Relaxed surfaces of Mo2Ga2C (P63/mmc)

Miller indices refer to the conventional cell with roughly a = 3.1 Å, c = 18.0 Å. A slab's termination, or an adsorbate's site, needn't be the most stable one. Unless it was free, the lattice is the bulk crystal's, which may come from another functional.

A (10-13) slab (10 C, 20 Ga and 20 Mo atoms), relaxed in r2SCAN with the first 17 atoms held:
50
Lattice="3.0483 0 0 1.5242 19.6299 0 0 0 26.1463" pbc="T T F"
C 3.048 8.217 10.913
Mo 1.524 19.281 10.983
Ga 3.048 4.521 11.207
Mo 1.524 6.792 11.246
Ga 3.048 14.159 11.61
C 1.524 17.5 12.121
Ga 1.524 1.211 12.633
Mo 3.048 8.578 12.996
Ga 1.524 10.848 13.035
C 1.524 7.152 13.329
Mo 1.524 15.719 13.259
Mo 3.048 18.215 13.398
Ga 1.524 3.456 13.623
Mo 3.048 5.726 13.662
Ga 1.524 13.094 14.025
C 3.048 16.435 14.537
Ga 3.048 0.146 15.048
C 1.524 19.569 7.443
Ga 1.524 3.335 8.34
Ga 1.524 12.913 8.264
C 1.524 9.339 8.372
Mo 3.048 10.729 8.406
Mo 1.524 0.712 8.463
Mo 1.524 17.906 8.506
Ga 1.524 5.802 8.596
Mo 3.048 7.984 8.858
Ga 1.524 15.24 9.154
C 3.048 18.57 9.698
Ga 3.048 2.198 10.33
Mo 1.524 9.641 10.604
Ga 3.049 11.919 10.697
Mo 3.048 16.795 10.851
Mo 1.524 7.546 15.39
Ga 3.048 9.782 15.494
Mo 3.048 14.673 15.701
C 3.048 6.129 15.756
Mo 1.524 17.172 15.817
Ga 3.048 2.397 15.958
Mo 1.524 4.688 16.046
Ga 3.048 12.08 16.378
C 1.524 15.429 16.98
Ga 3.048 18.648 17.539
Mo 3.048 6.358 17.799
Mo 1.524 13.604 17.995
Ga 1.524 8.582 18.085
Mo 3.048 3.596 18.238
Mo 3.048 15.929 18.21
C 1.524 4.998 18.274
Ga 1.524 1.396 18.413
Ga 1.524 11.077 18.465

A (20-21) slab (16 C, 32 Ga and 32 Mo atoms), relaxed in r2SCAN with the first 35 atoms held:
80
Lattice="3.0483 0 0 1.5242 36.0196 0 0 0 26.827" pbc="T T F"
Ga 3.048 29.866 11.239
C 3.048 8.57 11.439
Ga 3.048 32.314 11.419
Ga 1.524 20.845 11.459
Ga 1.524 23.292 11.639
Mo 1.524 0.716 11.744
Mo 1.524 27.714 11.963
C 3.048 17.526 12.097
Mo 1.524 7.338 12.231
Mo 1.524 34.337 12.45
Ga 1.524 11.76 12.556
Ga 1.524 14.207 12.736
Ga 3.048 2.739 12.775
C 3.048 26.483 12.755
Ga 3.048 5.186 12.955
Mo 1.524 18.629 13.06
Mo 3.048 9.608 13.28
C 3.048 35.439 13.414
Mo 1.524 25.251 13.547
Mo 3.048 16.23 13.767
Ga 1.524 29.673 13.872
C 1.524 8.376 14.072
Ga 3.048 20.652 14.091
Ga 1.524 32.12 14.052
Ga 3.048 23.099 14.271
Mo 3.048 0.522 14.377
Mo 3.048 27.521 14.596
C 1.524 17.333 14.73
Mo 3.048 7.144 14.864
Mo 3.048 34.143 15.083
Ga 3.048 11.566 15.189
Ga 1.524 2.545 15.408
Ga 3.048 14.014 15.368
C 1.524 26.289 15.388
Ga 1.524 4.992 15.588
Ga 1.524 12.13 7.375
Ga 1.525 14.659 7.557
Mo 3.048 10.087 8.246
C 3.048 35.893 8.315
C 1.524 8.746 8.667
Mo 3.049 16.548 8.723
Ga 1.523 29.967 8.668
Ga 1.525 32.492 8.852
Mo 3.048 0.824 9.158
C 1.525 17.814 9.345
Mo 3.047 27.932 9.54
Mo 3.048 7.652 9.583
Mo 3.048 34.517 9.79
Ga 1.524 2.952 10.006
Ga 3.048 11.98 9.995
C 1.523 26.595 9.989
Ga 1.524 5.44 10.145
Ga 3.048 14.393 10.152
Mo 3.048 18.747 10.428
Mo 1.524 9.804 10.676
C 1.524 35.602 10.771
Mo 3.049 25.515 10.929
Mo 1.524 16.434 11.158
Mo 3.048 18.42 15.671
Mo 1.524 9.336 15.902
Mo 3.048 25.044 16.148
C 1.524 35.339 16.054
Mo 1.524 16.105 16.395
Ga 1.524 20.454 16.681
Ga 3.048 29.335 16.689
C 3.048 8.262 16.843
Ga 1.524 22.863 16.828
Ga 3.048 31.776 16.925
Mo 1.524 0.416 16.962
Mo 1.523 6.925 17.292
Mo 1.524 27.157 17.263
Mo 1.524 33.842 17.355
C 3.049 17.035 17.479
Ga 3.048 2.356 18.008
Mo 1.525 18.296 18.107
Ga 3.048 4.884 18.177
C 3.049 26.065 18.176
Mo 1.525 24.729 18.593
Ga 3.049 20.172 19.284
Ga 3.049 22.694 19.468
